Relaxed point defects in Al3BN4 (Cm)

Each is one defect in a periodic cell, named by the atoms that it adds and removes. Nearby atoms may have rearranged, and its site needn't be the most stable one. Unless it was free, the lattice is the bulk crystal's, which may come from another functional.

Ni in place of one Al atom (Al35B12N48Ni, atomic moments summing to 0.9 μB), loosely relaxed in r2SCAN:
96
Lattice="4.7985 0 -9.1601 2.3992 8.9788 -4.58 10.8355 0 0.0011" pbc="T T T"
N 9.777 8.752 -12.756
N 15.137 8.083 -12.277
N 6.811 6.121 -11.993
N 12.273 7.409 -11.997
Al 11.301 5.951 -11.561
Al 16.775 7.67 -11.551
Al 11.314 8.897 -11.592
Al 13.82 4.571 -11.066
Al 8.408 6.157 -11.136
Al 13.847 7.528 -11.083
N 13.939 3.044 -9.978
N 8.431 4.616 -9.965
N 8.446 7.638 -9.952
N 13.882 6.045 -9.908
N 13.826 8.961 -9.886
N 5.812 1.502 -9.678
N 11.2 3.001 -9.679
N 5.826 4.588 -9.678
N 11.173 5.989 -9.669
N 11.185 8.941 -9.674
N 5.85 7.612 -9.647
Al 10.241 1.477 -9.191
Al 4.859 3.033 -9.177
Al 10.205 4.482 -9.173
Al 4.822 6.08 -9.162
Al 10.17 7.482 -9.166
B 7.234 8.01 -9.164
B 7.201 4.873 -9.067
B 7.236 1.27 -8.889
B 12.658 3.03 -8.924
B 12.616 6.017 -8.909
B 12.601 8.889 -8.933
B 12.666 0.097 -8.849
N 12.756 1.706 -8.013
N 12.688 4.543 -7.969
N 12.647 7.484 -7.943
N 7.272 5.511 -7.785
N 7.23 2.13 -7.545
N 4.547 0.132 -7.411
N 9.915 1.374 -7.423
N 4.452 3.085 -7.416
N 9.799 4.319 -7.413
N 4.42 6.03 -7.407
N 9.765 7.398 -7.391
Al 14.37 1.566 -6.992
Al 14.31 4.541 -6.983
Al 8.892 5.839 -6.977
Al 14.297 7.508 -6.984
Al 8.9 8.946 -6.956
Al 8.891 2.785 -6.948
Ni 6.333 0.406 -6.668
Al 11.514 1.385 -6.589
Al 11.403 4.385 -6.553
Al 5.994 5.892 -6.498
Al 11.362 7.452 -6.475
Al 6.007 8.963 -6.515
Al 5.965 2.968 -6.44
N 11.442 2.878 -5.376
N 11.439 5.882 -5.382
N 6.139 7.422 -5.442
N 6.051 4.456 -5.304
N 5.967 1.597 -5.206
N 3.344 1.545 -5.088
N 8.836 2.871 -5.056
N 3.357 4.494 -5.089
N 8.84 5.875 -5.09
N 3.37 7.458 -5.13
N 8.825 8.963 -5.087
Al 13.177 0.059 -4.585
Al 7.749 1.429 -4.568
Al 13.196 3.014 -4.574
Al 7.823 4.404 -4.562
Al 13.213 5.993 -4.597
Al 7.881 7.431 -4.602
B 10.218 2.544 -4.521
B 10.215 5.613 -4.467
B 4.833 7.411 -4.397
B 4.753 1.585 -4.3
B 4.796 4.478 -4.31
N 4.873 0.07 -3.408
N 10.292 1.481 -3.396
N 4.883 5.969 -3.406
N 4.822 3.027 -3.328
N 10.292 4.858 -3.237
N 2.01 0.03 -2.812
N 7.43 1.467 -2.794
N 1.956 3.073 -2.809
N 7.437 4.45 -2.805
Al 11.923 1.531 -2.384
Al 6.482 2.971 -2.381
Al 11.915 4.625 -2.405
Al 9.024 1.516 -1.912
Al 3.542 3.046 -1.888
N 9.104 -0.001 -0.791
N 3.679 1.508 -0.795
Al 0.034 0.009 -0.017

Ni in place of one Al atom (Al35B12N48Ni, charge +2, atomic moments summing to 0.9 μB), loosely relaxed in r2SCAN:
96
Lattice="4.7985 0 -9.1601 2.3992 8.9788 -4.58 10.8355 0 0.0011" pbc="T T T"
Al 7.244 8.935 -13.704
B 15.042 8.875 -13.342
N 15.063 7.335 -12.57
N 6.781 5.929 -12.026
N 12.17 7.554 -12.007
N 6.906 8.853 -11.943
Al 11.292 6.027 -11.578
Al 16.693 7.429 -11.578
Al 13.81 4.52 -11.2
Al 8.382 5.963 -11.203
Al 13.797 7.516 -11.11
Ni 8.488 8.863 -10.954
N 13.823 3.053 -9.979
N 8.418 4.507 -10.037
N 13.817 5.987 -10.02
N 8.363 7.328 -9.881
N 8.409 1.542 -9.76
N 13.891 8.908 -9.828
N 11.216 3.071 -9.702
N 5.707 4.467 -9.711
N 11.142 6.006 -9.708
N 5.78 7.374 -9.662
N 5.779 1.498 -9.602
N 11.304 8.855 -9.619
Al 15.564 2.966 -9.173
B 12.59 3.406 -9.16
Al 10.13 4.534 -9.234
Al 15.519 5.928 -9.214
Al 10.158 7.491 -9.162
Al 10.272 1.533 -9.109
B 7.136 7.011 -9.123
Al 4.829 8.903 -9.101
B 7.174 4.487 -8.988
B 12.589 6.029 -8.971
B 7.17 1.797 -8.802
B 12.66 8.775 -8.795
N 7.267 3.244 -8.067
N 12.693 4.494 -8.068
N 7.245 5.947 -8.028
N 12.675 7.319 -7.96
N 12.74 0.985 -7.649
N 9.806 4.55 -7.464
N 7.295 0.867 -7.402
N 4.375 2.887 -7.387
N 4.378 5.911 -7.433
N 9.753 7.58 -7.402
N 9.9 1.577 -7.337
N 4.401 8.911 -7.336
Al 8.89 3.05 -7.004
Al 14.295 4.409 -7.001
Al 8.884 6.043 -7.003
Al 14.293 7.412 -6.987
Al 8.975 0.094 -6.857
Al 14.37 1.341 -6.878
Al 6.026 3.035 -6.646
Al 11.414 4.532 -6.637
Al 5.984 5.929 -6.598
Al 11.369 7.525 -6.518
Al 11.456 1.425 -6.401
N 7.001 1.512 -6.149
N 11.488 3.086 -5.4
N 6.027 4.424 -5.42
N 11.436 5.994 -5.446
N 6.011 7.388 -5.366
N 11.482 8.926 -5.255
N 8.932 3.159 -5.107
N 3.334 4.454 -5.126
N 8.75 6.012 -5.131
N 3.425 7.375 -5.076
N 3.396 1.485 -4.964
Al 13.178 2.994 -4.576
B 10.275 3.486 -4.577
Al 7.758 4.526 -4.63
Al 13.136 5.935 -4.632
B 4.782 6.979 -4.581
Al 7.811 7.511 -4.598
Al 8.421 1.505 -4.43
B 4.753 4.403 -4.405
B 10.202 6.048 -4.384
B 4.423 1.64 -3.869
N 10.318 4.537 -3.467
N 4.877 5.919 -3.478
N 4.813 3.077 -3.4
N 10.181 1.075 -3.194
N 4.779 0.533 -3.017
N 7.459 1.559 -2.889
N 7.396 4.521 -2.869
N 1.948 2.905 -2.81
Al 6.482 3.006 -2.458
Al 6.455 0.132 -2.36
Al 11.824 1.401 -2.368
Al 11.904 4.444 -2.407
Al 3.523 2.952 -1.866
Al 8.955 1.414 -1.809
Al 3.504 0.057 -1.747
N 6.406 0.028 -0.467

One interstitial Cl atom (Al36B12ClN48, charge -1), loosely relaxed in r2SCAN:
97
Lattice="4.7985 0 -9.1601 2.3992 8.9788 -4.58 10.8355 0 0.0011" pbc="T T T"
Al 7.309 8.955 -13.722
B 15.047 8.533 -13.297
N 15.087 7.046 -12.732
N 9.707 6.488 -12.373
N 6.795 5.984 -12.01
N 12.289 7.644 -11.963
N 6.962 8.868 -11.97
Al 16.603 7.516 -11.613
Al 11.334 6.171 -11.533
Al 13.86 4.66 -11.228
Al 8.392 6.056 -11.151
Al 13.927 7.656 -11.123
N 13.911 3.22 -10.054
N 8.423 4.575 -9.973
N 13.889 6.113 -10.009
N 8.511 1.594 -9.862
N 8.424 7.458 -9.882
N 11.182 3.203 -9.76
N 5.766 4.497 -9.689
N 11.19 6.099 -9.666
N 5.819 7.411 -9.657
N 13.773 8.95 -9.682
N 5.805 1.526 -9.638
Al 15.629 3.006 -9.177
B 12.64 3.572 -9.157
Al 10.151 4.614 -9.22
Al 15.58 5.967 -9.206
Al 10.311 1.573 -9.142
B 7.187 7.116 -9.09
Al 10.186 7.538 -9.119
Al 15.604 8.903 -9.124
B 7.207 4.503 -8.94
B 12.627 6.14 -8.922
B 7.262 1.675 -8.78
B 12.583 8.951 -8.783
Cl 12.691 2.172 -8.062
N 12.733 4.758 -8.091
N 7.295 3.194 -7.997
N 7.28 5.99 -8.014
N 12.664 7.511 -7.896
N 7.324 0.658 -7.635
N 9.966 1.571 -7.364
N 4.404 2.886 -7.395
N 9.85 4.517 -7.44
N 4.419 5.967 -7.423
N 9.807 7.552 -7.349
N 4.431 8.967 -7.334
N 12.768 0.071 -7.141
Al 8.924 3.011 -6.985
Al 14.346 4.453 -7.023
Al 8.908 6.012 -7.008
Al 14.319 7.471 -6.976
Al 8.926 0.146 -6.916
Al 14.368 1.276 -6.867
Al 6.034 2.865 -6.557
Al 11.45 4.449 -6.586
Al 6.015 5.955 -6.554
Al 6.082 0.013 -6.455
Al 11.412 7.488 -6.46
Al 11.426 1.339 -6.313
N 11.523 5.903 -5.465
N 11.513 2.96 -5.358
N 6.015 4.41 -5.425
N 6.071 7.435 -5.368
N 11.534 8.951 -5.268
N 6.003 1.455 -5.232
N 8.739 5.931 -5.183
N 8.785 2.988 -5.095
N 3.392 4.413 -5.136
N 3.444 7.404 -5.1
N 8.775 0.035 -5.013
N 3.426 1.397 -4.997
N 8.87 8.968 -4.977
Al 2.415 2.921 -4.565
Al 7.77 4.481 -4.64
Al 13.222 5.929 -4.609
Al 7.85 7.468 -4.562
Al 7.806 1.516 -4.516
B 4.789 4.148 -4.513
B 4.829 7.166 -4.47
B 10.252 5.816 -4.432
B 4.805 1.171 -4.333
B 10.234 2.999 -4.318
N 10.324 4.427 -3.485
N 10.267 1.534 -3.273
N 4.864 3.418 -3.276
N 4.889 0.337 -3.128
N 7.437 4.655 -2.88
N 2.033 2.973 -2.806
N 7.437 1.612 -2.74
Al 11.917 1.494 -2.352
Al 6.492 3.158 -2.445
Al 11.927 4.476 -2.416
Al 6.523 0.101 -2.284
Al 3.624 3.064 -1.913
Al 3.593 0.085 -1.817
Al 9.013 1.556 -1.828

One interstitial Cl atom (Al36B12ClN48, charge +1), loosely relaxed in r2SCAN:
97
Lattice="4.7985 0 -9.1601 2.3992 8.9788 -4.58 10.8355 0 0.0011" pbc="T T T"
B 14.981 8.911 -13.53
N 9.691 8.877 -12.68
N 15.068 7.457 -12.61
N 12.22 7.478 -12.058
N 6.82 5.954 -12.038
N 6.786 8.936 -12.025
Al 11.3 5.966 -11.624
Al 16.684 7.425 -11.602
Al 11.309 8.968 -11.592
Al 8.411 8.702 -11.341
Al 8.414 5.887 -11.151
Al 13.796 7.448 -11.163
Al 13.839 4.451 -11.147
N 13.928 2.964 -9.968
N 13.874 5.956 -10.032
N 8.459 7.428 -10.039
N 13.862 8.933 -10
N 8.413 4.492 -9.909
N 5.794 1.383 -9.689
N 11.207 2.974 -9.697
N 5.767 4.472 -9.705
N 11.193 5.963 -9.748
N 5.752 7.436 -9.742
N 11.275 8.884 -9.721
Al 10.204 1.49 -9.181
Al 4.86 2.949 -9.183
Al 10.205 4.481 -9.238
Al 15.603 5.942 -9.235
Al 10.198 7.46 -9.245
Al 15.555 8.88 -9.233
B 7.173 1.05 -9.143
B 12.619 3.008 -8.956
B 12.629 5.941 -9.005
B 7.179 7.421 -8.974
B 7.231 4.594 -8.864
B 12.663 8.736 -8.912
N 12.721 4.452 -8.058
N 7.273 6.098 -8.05
N 12.715 7.321 -8.051
N 7.229 8.825 -8.058
N 12.669 1.473 -7.942
N 7.287 3.467 -7.811
N 9.882 4.545 -7.464
N 4.427 5.932 -7.46
N 9.824 7.526 -7.479
N 4.416 8.913 -7.455
N 9.77 1.538 -7.408
N 4.4 2.944 -7.412
Al 8.9 6.019 -7.053
Al 14.298 1.452 -6.985
Al 8.886 3.092 -7.019
Al 14.299 4.465 -7.03
Al 14.317 7.413 -7.023
Al 5.976 3.291 -6.639
Al 11.472 4.553 -6.637
Al 6.022 6.019 -6.593
Al 11.413 7.492 -6.604
Al 5.998 8.927 -6.566
Al 11.376 1.507 -6.515
Cl 6.436 1.49 -5.55
N 11.507 3.088 -5.415
N 11.464 6.021 -5.448
N 6.051 7.464 -5.44
N 6.021 4.577 -5.35
N 11.413 8.905 -5.339
N 3.355 4.506 -5.152
N 8.796 6.013 -5.162
N 3.355 7.456 -5.157
N 3.327 1.424 -5.079
N 8.964 3.133 -5.104
Al 13.191 5.978 -4.652
Al 7.791 7.488 -4.663
Al 2.405 3.015 -4.593
B 10.309 3.523 -4.595
Al 7.792 4.527 -4.631
Al 13.152 8.908 -4.647
B 10.216 6.093 -4.439
B 4.813 7.424 -4.419
Al 8.656 1.5 -4.283
B 4.77 4.697 -4.347
B 4.383 1.204 -4.038
N 10.349 4.554 -3.466
N 4.865 6.114 -3.476
N 10.209 1.033 -3.24
N 4.838 2.196 -3.115
N 4.777 3.722 -3.132
N 7.511 1.534 -2.868
N 7.465 4.473 -2.869
N 1.955 2.919 -2.836
Al 6.502 0.058 -2.488
Al 11.858 1.392 -2.456
Al 6.465 2.991 -2.434
Al 11.935 4.469 -2.408
Al 8.986 1.414 -1.808
Al 3.519 2.98 -1.847
N 3.59 1.407 -0.76
N 6.375 0.007 -0.571

One interstitial Cl atom (Al36B12ClN48, charge +3), loosely relaxed in r2SCAN:
97
Lattice="4.7985 0 -9.1601 2.3992 8.9788 -4.58 10.8355 0 0.0011" pbc="T T T"
B 15.013 8.91 -13.389
N 15.128 7.398 -12.659
N 9.728 8.421 -12.432
N 6.835 6.018 -12.051
N 12.3 7.447 -12.051
N 6.842 8.976 -12.019
Al 11.32 5.982 -11.642
Al 16.706 7.492 -11.641
Al 11.295 8.88 -11.594
Al 8.405 8.64 -11.276
Al 13.847 4.535 -11.244
Al 8.442 5.908 -11.238
Al 13.882 7.44 -11.22
N 8.433 4.513 -10.035
N 13.863 5.974 -10.048
N 8.405 7.351 -9.96
N 13.8 3.144 -9.937
N 13.88 8.832 -9.915
N 8.391 1.685 -9.805
N 11.176 5.976 -9.762
N 5.81 1.624 -9.673
N 11.214 3.065 -9.73
N 5.748 4.521 -9.747
N 5.818 7.443 -9.687
N 11.346 8.83 -9.664
Al 15.538 3.072 -9.215
Al 10.15 4.521 -9.248
Al 15.557 5.977 -9.24
B 7.177 7.016 -9.185
Al 10.182 7.438 -9.215
Al 10.286 1.543 -9.115
B 7.152 2.066 -9.102
B 12.571 3.44 -9.15
B 12.681 8.414 -9.149
Al 15.618 8.941 -9.14
B 7.195 4.541 -9.028
B 12.605 5.956 -9.021
N 7.254 3.191 -8.083
N 12.658 4.549 -8.08
N 7.269 5.964 -8.075
N 12.709 7.347 -8.058
N 12.658 1.059 -7.753
N 9.807 4.486 -7.489
N 4.401 5.97 -7.471
N 9.773 1.459 -7.377
N 4.325 2.967 -7.449
N 9.847 7.476 -7.45
Al 14.278 1.432 -6.963
Al 8.902 3 -6.997
Al 14.266 4.498 -7.028
Al 8.91 5.986 -7.029
Al 14.289 7.434 -7.002
Al 5.947 3.237 -6.756
Al 11.385 4.486 -6.593
Al 5.986 6.036 -6.586
Al 11.445 7.488 -6.554
Al 11.375 1.4 -6.46
Cl 6.589 1.477 -5.661
N 6.061 4.511 -5.474
N 11.492 5.983 -5.476
N 11.482 3.004 -5.436
N 6.064 7.426 -5.376
N 3.36 4.496 -5.166
N 8.795 6 -5.179
N 3.342 1.512 -5.058
N 8.89 3.1 -5.137
N 3.39 7.467 -5.135
Al 13.17 3.043 -4.663
Al 7.802 4.513 -4.683
Al 13.206 5.993 -4.669
Al 7.826 7.482 -4.659
B 4.793 4.504 -4.414
B 10.25 6.006 -4.418
Al 8.678 1.505 -4.288
B 10.27 3.24 -4.346
B 4.843 7.274 -4.276
B 4.396 1.721 -3.994
N 5.266 0.48 -3.537
N 10.342 4.632 -3.499
N 4.899 5.829 -3.499
N 4.861 3.098 -3.449
N 10.194 1.964 -3.232
N 7.517 1.531 -2.862
N 2.017 3.03 -2.882
N 7.445 4.488 -2.917
N 1.885 0.032 -2.789
N 4.242 0.679 -2.826
Al 11.824 1.603 -2.466
Al 6.527 3.008 -2.498
Al 11.928 4.538 -2.462
Al 6.722 0.023 -2.321
Al 3.588 3.037 -1.992
Al 8.996 1.606 -1.779
Al 3.156 0.064 -1.43
N 9.147 0.023 -0.834
N 6.394 0.026 -0.52
Al 0.062 0.025 -0.048

One interstitial Cl atom (Al36B12ClN48, charge +5), loosely relaxed in r2SCAN:
97
Lattice="4.7985 0 -9.1601 2.3992 8.9788 -4.58 10.8355 0 0.0011" pbc="T T T"
B 14.961 8.928 -13.326
N 15.102 7.39 -12.623
N 9.774 8.45 -12.521
N 6.869 6.028 -12.094
N 12.29 7.449 -12.009
Al 16.702 7.485 -11.657
Al 11.415 5.949 -11.527
Al 11.336 8.911 -11.549
Al 13.867 4.554 -11.259
Al 8.415 8.626 -11.347
Al 8.447 5.895 -11.224
Al 13.868 7.504 -11.146
N 8.436 4.482 -10.055
N 13.877 5.986 -10.063
N 13.852 3.116 -10.009
N 8.429 7.362 -9.991
N 8.351 1.603 -9.871
N 13.907 8.931 -9.878
N 5.762 4.518 -9.781
N 5.827 1.566 -9.702
N 11.218 3.058 -9.729
N 11.172 5.988 -9.72
N 5.841 7.447 -9.727
N 11.285 8.89 -9.695
Al 10.154 4.524 -9.254
Al 15.576 5.979 -9.265
Al 15.569 3.069 -9.241
B 12.595 3.423 -9.177
B 7.194 7 -9.229
Al 10.208 7.485 -9.199
Al 4.814 8.945 -9.161
Al 10.196 1.552 -9.142
B 7.169 2.083 -9.131
B 7.201 4.55 -9.041
B 12.623 6.026 -9.027
B 12.671 8.722 -8.911
N 7.256 3.174 -8.093
N 12.697 4.536 -8.114
N 7.281 5.947 -8.112
N 12.704 7.34 -8.104
N 12.658 1.086 -7.711
N 4.431 0.008 -7.465
N 4.34 2.974 -7.473
N 9.798 4.515 -7.498
N 4.424 5.979 -7.497
N 6.882 8.704 -7.454
N 9.762 1.495 -7.384
N 9.862 7.513 -7.435
N 4.526 8.967 -7.348
Al 14.291 4.517 -7.057
Al 14.29 7.46 -7.14
Al 14.279 1.456 -6.993
Al 8.901 3.026 -7.025
Al 8.913 6.026 -7.043
Al 5.955 3.24 -6.768
Al 11.415 4.564 -6.69
Al 5.991 6.063 -6.601
Al 11.536 7.479 -6.575
Al 11.362 1.439 -6.463
Cl 6.441 1.459 -5.564
N 11.458 3.103 -5.481
N 6.059 4.514 -5.474
N 11.478 5.999 -5.478
Al 4.962 8.88 -5.455
N 3.146 7.653 -5.368
N 6.049 7.352 -5.277
N 3.387 4.567 -5.172
N 8.79 6.025 -5.184
N 8.923 3.139 -5.132
N 3.368 1.589 -5.044
Al 13.138 3.142 -4.68
Al 7.787 4.549 -4.677
Al 13.226 6.095 -4.724
B 10.279 3.538 -4.646
Al 7.822 7.486 -4.621
B 10.238 6.083 -4.453
B 4.815 4.571 -4.45
Al 8.668 1.507 -4.296
B 4.427 1.948 -4.166
B 5.262 7.148 -4.03
N 4.851 3.119 -3.453
N 10.352 4.578 -3.534
N 4.938 0.642 -3.374
N 4.965 5.824 -3.432
N 10.209 1.095 -3.213
N 7.494 1.541 -2.87
N 1.96 2.994 -2.916
N 7.46 4.47 -2.915
Al 11.876 1.477 -2.526
Al 6.533 3.007 -2.465
Al 11.945 4.546 -2.498
Al 7.048 0.028 -2.017
Al 3.525 2.997 -1.983
Al 9.027 1.546 -1.812
N 8.891 0.023 -0.792
N 6.333 0.041 -0.396
Al 10.678 0.067 -0.096

One interstitial Cl atom (Al36B12ClN48, atomic moments summing to 0.5 μB), loosely relaxed in r2SCAN:
97
Lattice="4.7985 0 -9.1601 2.3992 8.9788 -4.58 10.8355 0 0.0011" pbc="T T T"
B 14.981 8.902 -13.511
N 9.692 8.876 -12.681
N 15.059 7.503 -12.592
N 12.213 7.483 -12.054
N 6.821 5.964 -12.042
N 6.785 8.945 -12.026
Al 11.304 5.963 -11.627
Al 16.68 7.435 -11.607
Al 8.409 8.711 -11.34
Al 13.852 4.456 -11.173
Al 8.412 5.894 -11.154
Al 13.791 7.454 -11.156
N 13.937 2.969 -9.975
N 13.872 5.95 -10.039
N 8.465 7.432 -10.04
N 13.859 8.927 -9.989
N 8.418 4.494 -9.922
N 11.184 5.96 -9.756
N 5.794 1.38 -9.692
N 11.205 2.975 -9.702
N 5.764 4.477 -9.723
N 5.752 7.436 -9.744
N 11.274 8.89 -9.713
Al 10.203 1.495 -9.183
Al 4.865 2.952 -9.195
Al 10.205 4.481 -9.238
Al 15.598 5.941 -9.244
Al 10.204 7.464 -9.242
Al 15.557 8.883 -9.237
B 7.172 1.056 -9.142
B 12.63 5.921 -9.002
B 7.18 7.42 -8.974
B 12.619 3.012 -8.948
B 7.231 4.587 -8.885
B 12.657 8.689 -8.891
N 12.711 4.45 -8.062
N 12.715 7.271 -8.06
N 7.277 6.101 -8.05
N 7.238 8.82 -8.049
N 12.669 1.499 -7.939
N 7.28 3.451 -7.853
N 9.875 4.548 -7.468
N 4.426 5.934 -7.466
N 9.826 7.53 -7.477
N 4.422 8.916 -7.458
N 9.774 1.545 -7.413
N 4.402 2.952 -7.422
Al 8.915 0.003 -7.002
Al 14.298 1.463 -6.985
Al 8.875 3.099 -7.011
Al 14.29 4.466 -7.033
Al 8.907 6.021 -7.042
Al 14.313 7.417 -7.031
Al 5.984 3.297 -6.655
Al 11.45 4.53 -6.601
Al 6.021 6.017 -6.595
Al 11.419 7.494 -6.602
Al 5.998 8.93 -6.562
Al 11.375 1.522 -6.497
Cl 6.439 1.49 -5.529
N 11.47 6.027 -5.452
N 11.52 3.077 -5.422
N 6.017 4.578 -5.36
N 6.051 7.464 -5.444
N 11.406 8.901 -5.319
N 3.357 4.506 -5.153
N 8.787 6.025 -5.165
N 3.354 7.454 -5.162
N 3.339 1.425 -5.073
N 8.911 3.134 -5.133
Al 13.185 5.976 -4.66
Al 7.793 7.491 -4.66
Al 13.221 3.013 -4.611
Al 7.8 4.527 -4.649
Al 13.151 8.907 -4.65
B 10.286 3.448 -4.476
B 4.769 4.691 -4.354
B 10.221 6.055 -4.406
B 4.813 7.423 -4.422
Al 8.747 1.533 -4.259
B 4.392 1.195 -4.035
N 10.333 4.699 -3.489
N 4.867 6.114 -3.48
N 10.204 0.876 -3.179
N 4.844 2.193 -3.117
N 4.786 3.722 -3.138
N 7.534 1.539 -2.876
N 7.467 4.475 -2.881
N 1.951 2.925 -2.846
Al 6.521 0.07 -2.484
Al 11.84 1.396 -2.472
Al 6.477 2.99 -2.439
Al 11.912 4.48 -2.436
Al 3.519 2.983 -1.861
Al 8.991 1.404 -1.794
N 3.586 1.411 -0.764
N 6.371 0.011 -0.57

One interstitial Cl atom (Al36B12ClN48, charge +2, atomic moments summing to 0.7 μB), loosely relaxed in r2SCAN:
97
Lattice="4.7985 0 -9.1601 2.3992 8.9788 -4.58 10.8355 0 0.0011" pbc="T T T"
B 14.984 8.896 -13.533
N 9.688 8.868 -12.678
N 15.064 7.459 -12.611
N 12.214 7.479 -12.054
N 6.817 5.958 -12.037
N 6.779 8.943 -12.025
Al 11.296 5.977 -11.616
Al 16.68 7.43 -11.605
Al 11.308 8.97 -11.587
Al 8.403 8.716 -11.342
Al 13.793 7.451 -11.161
Al 13.841 4.453 -11.144
Al 8.407 5.919 -11.15
N 13.918 2.962 -9.97
N 13.874 5.955 -10.035
N 8.462 7.444 -10.037
N 13.859 8.936 -9.998
N 8.438 4.498 -9.938
N 5.798 1.377 -9.69
N 11.197 2.969 -9.668
N 5.771 4.47 -9.712
N 11.193 5.965 -9.746
N 5.752 7.44 -9.744
N 11.266 8.885 -9.719
Al 10.21 1.473 -9.164
Al 4.856 2.946 -9.194
Al 10.214 4.489 -9.226
Al 15.604 5.942 -9.239
Al 10.2 7.46 -9.239
Al 15.549 8.877 -9.234
B 7.167 1.028 -9.139
B 12.631 5.949 -9.005
B 7.177 7.424 -8.988
B 12.623 2.999 -8.927
B 7.228 4.603 -8.877
B 12.658 8.735 -8.915
N 7.28 6.11 -8.061
N 12.712 7.324 -8.051
N 7.235 8.861 -8.054
N 12.718 4.449 -8.049
N 12.662 1.49 -7.934
N 7.299 3.479 -7.834
N 9.878 4.543 -7.46
N 4.426 5.931 -7.464
N 9.821 7.518 -7.476
N 4.411 8.914 -7.457
N 9.766 1.537 -7.404
N 4.401 2.945 -7.421
Al 14.293 1.458 -6.991
Al 8.886 3.091 -7.017
Al 14.301 4.463 -7.035
Al 8.901 6.013 -7.048
Al 14.314 7.41 -7.027
Al 5.981 3.302 -6.67
Al 11.467 4.552 -6.63
Al 6.023 6.019 -6.608
Al 11.412 7.484 -6.602
Al 5.985 8.906 -6.562
Al 11.367 1.509 -6.507
Cl 6.424 1.505 -5.516
N 11.495 3.091 -5.407
N 6.027 4.579 -5.369
N 11.464 6.018 -5.445
N 6.053 7.453 -5.444
N 11.414 8.899 -5.34
N 8.794 6.013 -5.158
N 3.354 7.45 -5.16
N 3.329 1.429 -5.071
N 8.953 3.135 -5.101
N 3.359 4.503 -5.145
N 8.775 8.976 -5.145
Al 13.186 5.979 -4.65
Al 7.788 7.483 -4.657
Al 13.218 3.017 -4.606
B 10.296 3.521 -4.586
Al 7.791 4.531 -4.633
Al 13.153 8.902 -4.645
B 4.78 4.715 -4.398
B 10.215 6.097 -4.44
B 4.809 7.413 -4.425
Al 8.663 1.501 -4.286
B 4.402 1.199 -4.077
N 10.344 4.548 -3.461
N 4.864 6.097 -3.486
N 10.205 1.044 -3.243
N 4.845 3.676 -3.211
N 4.821 2.278 -3.149
N 7.5 1.52 -2.869
N 7.448 4.473 -2.867
N 1.983 2.921 -2.835
Al 6.513 0.038 -2.466
Al 11.856 1.396 -2.459
Al 11.937 4.47 -2.414
Al 6.554 2.978 -2.348
Al 8.992 1.408 -1.804
Al 3.48 2.947 -1.768
N 3.595 1.379 -0.756

One interstitial Cl atom (Al36B12ClN48, charge +4, atomic moments summing to 0.7 μB), loosely relaxed in r2SCAN:
97
Lattice="4.7985 0 -9.1601 2.3992 8.9788 -4.58 10.8355 0 0.0011" pbc="T T T"
B 15.028 8.867 -13.455
N 15.137 7.42 -12.644
N 9.722 8.42 -12.433
N 6.84 6.013 -12.05
N 12.301 7.448 -12.054
N 6.84 8.965 -12.012
Al 11.316 5.982 -11.649
Al 16.719 7.474 -11.622
Al 11.289 8.878 -11.603
Al 8.411 8.636 -11.267
Al 13.849 4.532 -11.248
Al 8.448 5.907 -11.237
Al 13.875 7.421 -11.218
N 8.436 4.512 -10.033
N 13.865 5.969 -10.047
N 8.407 7.35 -9.955
N 13.791 3.14 -9.924
N 13.9 8.829 -9.929
N 8.38 1.683 -9.817
N 11.179 5.978 -9.766
N 5.8 1.623 -9.672
N 11.22 3.058 -9.711
N 5.748 4.521 -9.747
N 5.823 7.439 -9.681
N 11.356 8.838 -9.674
Al 15.54 3.076 -9.218
B 12.565 3.495 -9.175
Al 10.147 4.528 -9.244
Al 15.561 5.974 -9.236
B 7.182 7.01 -9.178
Al 10.186 7.442 -9.218
B 12.685 8.419 -9.157
Al 10.228 1.544 -9.146
B 7.143 2.065 -9.106
Al 4.795 8.931 -9.127
B 7.196 4.541 -9.028
B 12.604 5.967 -9.03
N 7.252 3.188 -8.088
N 12.657 4.559 -8.078
N 7.269 5.96 -8.071
N 12.716 7.355 -8.065
N 12.686 0.965 -7.716
N 9.805 4.49 -7.486
N 4.403 5.972 -7.47
N 9.851 7.477 -7.452
N 9.776 1.464 -7.392
N 4.324 2.973 -7.45
Al 8.895 3.008 -7.002
Al 14.266 4.507 -7.025
Al 8.907 5.99 -7.03
Al 14.29 7.433 -7
Al 14.366 1.439 -6.911
Al 5.955 3.25 -6.758
Al 11.38 4.493 -6.593
Al 5.986 6.037 -6.585
Al 11.448 7.485 -6.564
Al 11.314 1.406 -6.406
Cl 6.588 1.482 -5.659
N 6.061 4.515 -5.47
N 11.492 5.987 -5.474
N 11.482 3.009 -5.438
N 6.064 7.43 -5.375
N 3.36 4.494 -5.168
N 8.801 6.007 -5.175
N 3.338 1.509 -5.052
N 8.892 3.101 -5.14
N 3.388 7.468 -5.135
Al 13.17 3.049 -4.66
Al 7.801 4.515 -4.683
Al 13.21 5.992 -4.667
Al 7.822 7.484 -4.661
B 4.793 4.506 -4.417
B 10.248 5.998 -4.435
Al 8.669 1.508 -4.29
B 10.264 3.244 -4.345
B 4.839 7.271 -4.282
B 4.396 1.722 -3.987
N 5.267 0.476 -3.541
N 10.343 4.641 -3.498
N 4.898 5.83 -3.501
N 4.859 3.098 -3.448
N 10.19 1.97 -3.229
N 7.515 1.53 -2.863
N 2.012 3.028 -2.884
N 7.446 4.486 -2.915
N 1.878 0.032 -2.79
N 4.243 0.675 -2.827
Al 11.821 1.604 -2.465
Al 6.525 3.006 -2.502
Al 11.93 4.536 -2.46
Al 6.72 0.02 -2.332
Al 3.581 3.046 -1.998
Al 8.993 1.611 -1.785
Al 3.146 0.06 -1.437
N 9.129 0.024 -0.825
N 6.402 0.038 -0.519
Al 0.066 0.023 -0.045
